Crystal record: Hf3Bi2S3 (P-62m)

Hf3Bi2S3 was modelled from Hf3P2S3 (P-62m; itself a randomly generated crystal) by replacing P by Bi.

How was it computed?
VASP relaxed the cell in PBEsol, with PBE PAW potentials (S, Hf_pv, Bi_d), a 520 eV cutoff, Gaussian smearing of 0.1 eV. A copy was also relaxed with the machine-learned potential PET-OMAD-S and revPBE (Quantum ESPRESSO).

Computing times, on virtual CPUs of a shared server
Method | k-points | One run
PBEsol (VASP) | 6×6×10 | not given
revPBE (Quantum ESPRESSO) | 6×6×10 | 93 s on 4 CPUs
MS2 (VASP) | 6×6×10 | not given
PET-OMAD-S | n/a | under 1 s on 1 CPU
One run is the wall time to compute the 8-atom cell from scratch, at fixed geometry with those k-points, plus any analysis of its bands, orbitals and charges, which differs between methods.

The density of states is a broadened average over interpolated bands, and can be 20% or more from the value at the Fermi level itself. The formation energy's elemental references include the S8 molecule.

What does the calculation predict?
Formation energy (eV/atom): PBEsol gives −0.852, PET-OMAD-S gives −0.879
Volume per atom (Å³): PBEsol gives 23.28, PET-OMAD-S gives 23.33, revPBE gives 24.98
Bulk modulus (GPa): PET-OMAD-S gives 79
Density of states at E_F (states/eV per atom): PBEsol gives 0.24, revPBE gives 0.24

It has no band gap in PBEsol, and the states at the Fermi level are mainly Hf d and Bi p.

What is known of its stability?
At 0 K, PET-OMAD-S finds no imaginary vibration in a supercell of 16 atoms.

Where are the atoms?
The crystal is hexagonal (P-62m). Its primitive cell in extended XYZ format, in Å:
8
Lattice="3.6259 6.2803 0 3.6259 -6.2803 0 0 0 -4.0897" pbc="T T T"
Bi 3.626 -2.093 0
Bi 3.626 2.093 0
S 5.378 0 -2.045
S 0.937 -1.623 -2.045
S 0.937 1.623 -2.045
Hf 2.225 -3.854 -2.045
Hf 2.802 0 -2.045
Hf 2.225 3.854 -2.045